Relaxed structures from a DFT study of these cases:
- Ga on In's site with added H near the interface of amorphous Al2O3 on bixbyite In2O3(001)
- Ga on In's site near the interface of amorphous Al2O3 on bixbyite In2O3(001)

They can include metastable forms and reference structures, such as a clean host or a free molecule. Learned potentials proposed many of the starting structures, and made any amorphous part.

A periodic cell (Al44GaHIn47O138, charge +1), relaxed in HSE06:
231
Lattice="10.1571 0 0 0 10.1571 0 0 0 26.5713" pbc="T T T"
O 9.585 3.236 0.005
O 6.437 3.999 0.184
O 1.946 4.512 0.273
O 3.864 9.505 0.371
In 2.675 7.798 0.952
In 7.866 2.704 1.124
In 0.078 4.97 1.085
In 7.602 7.774 1.143
In 0.206 9.855 1.076
In 2.705 2.805 1.245
In 5.286 0.594 1.252
In 5.347 5.448 1.272
O 9.308 1.26 2.115
O 6.307 9.113 2.135
O 1.183 6.447 2.155
O 4.18 4.069 2.259
O 3.995 6.813 2.336
O 1.703 9.191 2.427
O 8.733 4.151 2.495
O 6.784 6.366 2.531
O 9.063 8.685 2.479
O 3.654 1.364 2.565
O 6.487 1.752 2.64
O 1.367 3.645 2.695
In 7.817 0.149 3.322
In 2.636 5.266 3.318
In 0.469 7.785 3.647
In 9.966 2.701 3.685
In 5.503 7.793 3.658
In 4.902 2.704 3.77
In 2.646 0.187 3.998
In 7.78 5.253 4.061
O 6.422 3.717 4.833
O 9.095 6.837 4.809
O 3.995 8.76 4.761
O 8.73 1.306 4.878
O 1.335 1.742 4.865
O 3.634 4.165 4.938
O 1.715 6.381 4.894
O 6.774 9.229 4.855
O 6.3 6.474 5.237
O 1.238 9.145 5.218
O 4.078 1.374 5.298
O 9.195 4.065 5.28
In 0.139 0.541 6.223
In 7.754 2.728 6.221
In 5.186 4.943 6.234
In 0.143 5.621 6.224
In 2.661 7.81 6.205
In 7.737 7.822 6.188
In 5.215 10.003 6.198
In 2.671 2.741 6.252
O 6.319 1.401 7.191
O 4.072 6.475 7.21
O 9.16 9.174 7.168
O 1.249 4.095 7.281
O 6.754 4.161 7.549
O 8.715 6.421 7.548
O 3.627 9.243 7.542
O 1.687 1.334 7.62
O 6.399 8.794 7.62
O 9.091 1.774 7.658
O 3.983 3.714 7.728
O 1.321 6.858 7.653
In 7.733 0.209 8.396
In 2.641 5.289 8.463
In 4.852 7.837 8.729
In 9.942 7.861 8.717
In 0.454 2.749 8.784
In 5.563 2.744 8.775
In 7.715 5.31 9.036
In 2.676 0.204 9.099
O 9.103 3.807 9.839
O 6.406 6.869 9.828
O 6.807 1.346 9.946
O 4.002 1.772 9.935
O 1.32 8.811 9.884
O 8.717 9.253 9.928
O 3.631 6.406 9.954
O 1.539 4.271 10.161
O 6.382 4.104 10.31
O 9.21 6.497 10.293
O 4.082 9.187 10.308
O 1.231 1.428 10.385
Ga 10.154 5.09 11.036
In 5.207 0.574 11.309
In 2.666 2.717 11.338
In 7.837 2.787 11.268
In 5.248 5.629 11.257
In 2.675 7.826 11.26
In 7.716 7.839 11.263
In 0.115 10.017 11.303
O 4.085 4.075 12.133
O 6.288 9.171 12.221
O 1.172 6.273 12.271
O 9.166 1.412 12.4
O 9.081 4.276 12.479
O 6.447 1.882 12.611
O 6.833 6.351 12.561
O 9.101 8.793 12.621
H 0.744 4.056 12.736
O 4.044 6.915 12.654
O 1.681 9.133 12.651
O 3.621 1.316 12.83
O 1.467 3.494 13.057
In 7.652 0.14 13.437
In 2.803 5.337 13.389
In 0.396 7.69 13.742
In 4.926 2.724 13.854
In 5.556 7.728 13.927
In 9.938 2.551 14.067
In 7.947 5.295 14.075
In 2.597 0.003 14.268
O 3.906 4.285 14.792
O 8.943 6.959 14.826
O 7.02 8.927 14.865
O 6.755 3.545 15.046
O 4.2 9.019 14.971
O 1.078 1.277 15.103
O 8.675 1.103 15.211
O 5.817 1.207 15.166
O 6.194 6.124 15.202
O 2.146 6.231 15.223
O 9.352 4.129 15.284
O 1.137 8.803 15.423
Al 7.239 1.977 15.798
Al 8.015 8.014 15.939
Al 0.057 0.058 16.134
Al 4.804 0.105 16.08
O 3.369 1.13 16.229
Al 6.056 4.722 16.216
Al 3.071 4.873 16.275
O 1.615 3.795 16.365
Al 1.664 7.244 16.65
Al 0.068 4.714 16.698
Al 1.95 2.032 16.753
O 9.158 8.995 16.917
O 4.662 4.061 17.101
O 0.113 6.438 17.164
O 7.071 7.565 17.348
O 7.477 4.843 17.376
O 0.671 1.013 17.546
O 7.293 2.038 17.554
O 2.849 6.07 17.614
O 5.596 9.871 17.573
O 1.463 8.446 18.012
O 9.779 3.876 18.282
O 2.474 2.759 18.449
Al 8.003 3.443 18.413
Al 7.599 6.283 18.399
Al 9.873 8.096 18.379
Al 4.199 3.187 18.558
Al 5.868 8.265 18.577
Al 6.51 0.79 18.727
O 4.147 7.959 18.944
Al 0.767 0.673 19.297
Al 1.111 3.562 19.344
Al 2.612 8.685 19.334
O 5.015 1.789 19.374
Al 3.349 6.186 19.385
O 6.226 6.577 19.399
O 8.913 6.916 19.443
O 4.301 4.551 19.649
O 6.825 9.385 19.596
O 9.746 9.506 19.608
O 6.948 3.896 19.719
O 2.469 0.234 19.758
O 7.721 1.429 20.036
O 0.314 2.174 20.163
O 1.889 4.87 20.22
O 2.123 7.307 20.295
Al 5.952 5.308 20.602
Al 8.244 9.818 20.662
Al 3.943 1.002 20.782
Al 6.505 2.56 20.923
O 4.297 6.252 21.209
Al 8.578 6.77 21.258
Al 3.706 4.231 21.413
O 3.108 2.47 21.504
Al 9.277 2.258 21.567
Al 1.681 6.153 21.636
O 5.545 1.225 21.738
O 7.32 5.666 21.737
O 5.462 3.938 21.785
O 7.907 8.36 21.797
O 3.752 9.496 21.784
O 9.193 0.527 22.011
O 10.07 6.111 21.996
O 7.771 2.937 22.112
Al 3.999 7.711 22.194
O 0.158 3.388 22.492
O 2.497 4.67 22.664
Al 1.836 2.861 22.813
O 2.414 7.347 22.863
O 1.508 0.98 22.956
Al 6.957 4.237 23.092
Al 2.951 0.002 23.212
Al 6.951 8.307 23.342
Al 0.02 0.088 23.41
Al 9.984 4.955 23.401
Al 5.738 1.2 23.484
O 5.236 7.732 23.484
O 0.131 8.586 23.968
O 6.909 10.034 23.983
O 4.119 0.934 24.134
O 6.173 2.739 24.178
O 8.454 4.694 24.167
O 6.143 5.39 24.186
O 7.964 7.411 24.445
Al 1.774 7.71 24.541
O 1.647 3.174 24.594
O 0.878 5.885 24.56
O 2.514 9.358 24.666
O 9.497 1.071 24.784
Al 4.842 6.359 24.898
Al 2.328 4.88 25.167
Al 7.515 5.836 25.244
O 4.108 4.598 25.294
Al 7.932 0.367 25.38
Al 9.467 7.803 25.408
O 3.149 6.825 25.468
Al 0.469 2.274 25.58
Al 5.267 3.284 25.583
Al 3.228 0.491 25.758
O 6.035 6.731 26.299
O 0.889 8.097 26.344
O 8.624 9.17 26.323
O 4.214 2.024 26.445
O 1.589 1.193 26.538
O 6.955 1.173 26.538
O 8.8 6.364 26.548
